Relaxed surfaces of K3SbO (Cm)

Miller indices refer to the conventional cell with roughly a = 10.1 Å, b = 17.9 Å, c = 5.9 Å, beta = 123.5°. A slab's termination, or an adsorbate's site, needn't be the most stable one. Unless it was free, the lattice is the bulk crystal's, which may come from another functional.

A (20-1) slab (27 K, 9 O and 9 Sb atoms), relaxed in r2SCAN+rVV10 with the first 15 atoms held:
45
Lattice="10.3836 0 0 -5.1031 9.0431 0 0 0 28.9371" pbc="T T F"
K 5.342 2.493 12.567
K -0.454 5.877 12.567
K 0.014 0.024 12.941
K 6.515 5.801 13.546
K 1.85 8.525 13.546
K 1.729 2.961 13.876
O 4.194 4.302 13.967
O 1.686 5.767 13.967
O 4.223 7.233 14.249
Sb 8.552 2.775 14.707
Sb -1.786 8.812 14.707
Sb 3.328 5.699 14.99
K 5.135 2.655 15.882
K -0.212 5.777 15.882
K 5.139 8.8 16.37
K 8.179 2.831 7.856
K -1.555 8.515 7.856
K 3.622 6.202 8.215
K 4.685 2.842 8.835
K 0.173 5.477 8.835
K 0.064 0.109 8.879
O 2.489 1.324 9.254
O -0.07 2.819 9.254
O 2.515 4.307 9.508
Sb 6.905 5.813 9.704
Sb 1.669 8.871 9.704
Sb 1.608 2.753 10.221
K 8.43 2.779 11.144
K -1.723 8.707 11.144
K 3.399 5.821 11.641
K 7.036 5.5 17.435
K 1.332 8.83 17.435
K 1.707 2.924 17.518
K 8.655 2.481 18.553
K -2.093 8.757 18.553
K 3.482 5.964 18.887
O 5.948 7.278 18.906
O 3.416 8.757 18.906
O 0.686 1.175 18.984
Sb 5.039 2.771 19.317
Sb -0.063 5.75 19.317
Sb 5.1 8.733 19.876
K 6.998 5.522 20.792
K 1.37 8.808 20.792
K 1.703 2.917 20.857

A (010) slab (18 K, 6 O and 6 Sb atoms), relaxed in r2SCAN+rVV10 with the first 10 atoms held:
30
Lattice="5.9056 0 0 -0.226 8.4891 0 0 0 31.238" pbc="T T F"
O 4.261 2.345 12.588
K 5.364 0.101 13.837
Sb 2.31 6.311 14.116
K 5.259 4.235 14.231
K 2.551 2.323 14.491
K 5.391 6.567 16.747
K 2.193 8.48 17.007
Sb 5.376 2.067 17.122
K 2.298 4.345 17.401
O 1.196 6.589 18.65
K 5.025 4.632 7.733
K 2.235 2.424 8.256
Sb 2.093 6.254 8.531
K 4.987 8.315 8.489
O 4.367 2.374 9.57
O 5.847 0.362 11.134
Sb 5.541 2.26 11.117
K 2.779 0.111 11.251
K 2.773 4.236 11.273
K -0.139 6.352 11.284
K 2.926 2.107 19.954
K 5.619 4.355 19.987
K 5.613 8.481 19.965
O 2.781 4.607 20.104
Sb 2.475 6.504 20.121
O 1.301 6.618 21.668
Sb 5.159 2.01 22.708
K 2.147 4.071 22.749
K 5.075 6.668 22.982
K 2.185 0.388 23.505

A (20-1) slab (27 K, 9 O and 9 Sb atoms), relaxed in r2SCAN+rVV10 with the first 18 atoms held:
45
Lattice="10.3836 0 0 -5.1031 9.0431 0 0 0 29.9221" pbc="T T F"
K 5.342 2.493 12.567
K -0.454 5.877 12.567
K 0.014 0.024 12.941
K 6.515 5.801 13.546
K 1.85 8.525 13.546
K 1.729 2.961 13.876
O 4.194 4.302 13.967
O 1.686 5.767 13.967
O 4.223 7.233 14.249
Sb 8.552 2.775 14.707
Sb -1.786 8.812 14.707
Sb 3.328 5.699 14.99
K 5.135 2.655 15.882
K -0.212 5.777 15.882
K 5.139 8.8 16.37
K 7.085 5.479 17.355
K 1.29 8.864 17.355
K 1.758 3.01 17.728
K 7.971 2.881 7.996
K 3.682 6.42 8.271
K -0.076 5.961 8.617
K 4.322 2.697 8.999
K 0.372 0.348 9.061
O -0.171 2.993 9.122
O 2.393 4.531 9.275
Sb 6.761 5.776 9.98
Sb 1.773 8.964 9.973
O 2.236 1.754 10.377
Sb 1.253 3.416 10.356
K -1.693 8.677 10.989
K 8.394 2.86 11.162
K 3.395 5.924 11.57
K -2.182 8.739 18.052
K 8.689 2.496 18.483
K 3.521 6.029 18.786
O 6.025 7.305 18.908
O 3.566 8.869 18.857
O 0.914 1.202 19.377
Sb 4.973 2.718 19.492
Sb -0.139 6.048 19.502
Sb 5.167 8.701 19.945
K 6.902 5.391 20.767
K 1.736 8.908 20.77
K 1.491 3.376 21.029
K 3.268 0.092 21.08

A (001) slab (27 K, 9 O and 9 Sb atoms), relaxed in r2SCAN+rVV10 with the first 18 atoms held:
45
Lattice="10.2138 0 0 -5.1069 8.9668 0 0 0 30.285" pbc="T T F"
K -1.758 3.356 12.688
K 3.349 5.611 12.688
K 3.554 0 13.209
K 1.338 3.096 13.876
K 6.445 5.871 13.876
K 6.876 0 14.114
O -0.788 1.452 14.097
O 4.319 7.514 14.097
Sb 10.117 0 15.175
Sb 4.707 2.981 15.179
Sb -0.4 5.986 15.179
K 8.173 2.701 16.262
K 3.067 6.266 16.262
O 8.804 0 16.582
K 3.246 0 16.723
K 1.526 3.356 17.597
K 6.633 5.611 17.597
K 6.838 0 18.118
K 5.976 3.434 8.032
K -0.009 0.317 8.495
K -0.653 5.27 8.58
K 2.93 5.717 8.948
O 5.895 1.289 9.138
K 3.591 0.008 9.275
O 0.812 7.271 9.289
Sb 1.646 8.831 10.093
Sb 6.384 6.171 10.158
Sb 1.392 2.908 10.33
K 4.945 2.626 11.354
K -0.194 6.314 11.617
O 0.534 8.917 11.687
K 10.008 0.012 11.852
K 4.627 2.972 18.599
K -5.098 8.958 18.82
O 2.448 1.465 18.933
O -2.488 7.554 19.082
K -0.384 5.951 19.2
Sb 7.976 2.914 19.916
Sb 3.177 5.819 19.932
Sb 2.934 0.12 20.245
K 1.054 2.879 21.12
K 6.49 6.254 21.103
O 1.277 0.072 21.242
K 3.789 8.837 21.831
K 5.157 2.921 21.891

A (31-1) slab (36 K, 12 O and 12 Sb atoms), relaxed in r2SCAN+rVV10 with the first 21 atoms held:
60
Lattice="10.3836 0 0 -3.3595 12.9468 0 0 0 28.8764" pbc="T T F"
Sb 3.317 1.844 12.86
K 5.135 4.96 12.885
K -2.125 11.564 12.895
O 9.326 0.207 13.018
K 7.085 8.129 13.208
O 3.429 11.688 13.298
O 5.938 10.327 13.839
K 3.473 9.048 14.251
Sb 5.071 12.003 14.274
K -0.142 2.448 14.409
K 1.758 5.973 14.468
Sb -0.088 9.182 15.092
K 1.532 12.406 15.074
K 8.697 5.693 15.231
K 6.393 2.871 15.301
K 2.978 3.162 16.238
Sb 5.06 6.388 16.204
K 6.879 9.505 16.228
O 0.686 4.752 16.362
O 8.532 3.286 16.641
K -1.555 12.674 16.552
K 5.564 10.436 7.914
K -0.197 12.659 8.14
K 8.345 2.645 8.204
K 1.961 9.514 8.533
Sb 3.174 12.886 8.744
K -0.496 6.868 8.81
K 6.375 6.997 9.496
O 4.275 8.624 9.591
Sb -1.83 10.043 9.696
K 5.044 3.245 9.984
O 1.681 7.195 10.003
O 4.216 5.749 10.537
K 1.742 4.534 10.765
Sb 3.388 7.471 10.862
K 0.174 1.118 11.007
K 5.052 10.764 11.155
Sb 8.556 4.578 11.466
K 1.281 11.677 11.653
K -0.094 7.937 11.843
K 7.044 1.203 11.957
O 0.677 1.964 17.318
K 8.534 0.68 17.629
Sb -0.217 3.636 17.638
K 3.163 10.528 17.603
K 1.495 7.168 17.721
Sb 4.916 0.953 18.42
K 6.763 3.914 18.417
K 8.297 7.929 18.663
K -0.058 10.514 19.203
K 3.536 4.516 19.268
Sb 6.641 10.998 19.271
K 4.698 8.046 19.587
K 1.502 0.91 19.714
O 2.396 9.383 19.725
O -0.029 7.755 20.035
O 2.478 6.474 20.369
K 3.496 11.706 20.79
K 0.11 5.344 20.892
Sb 1.626 8.125 20.99
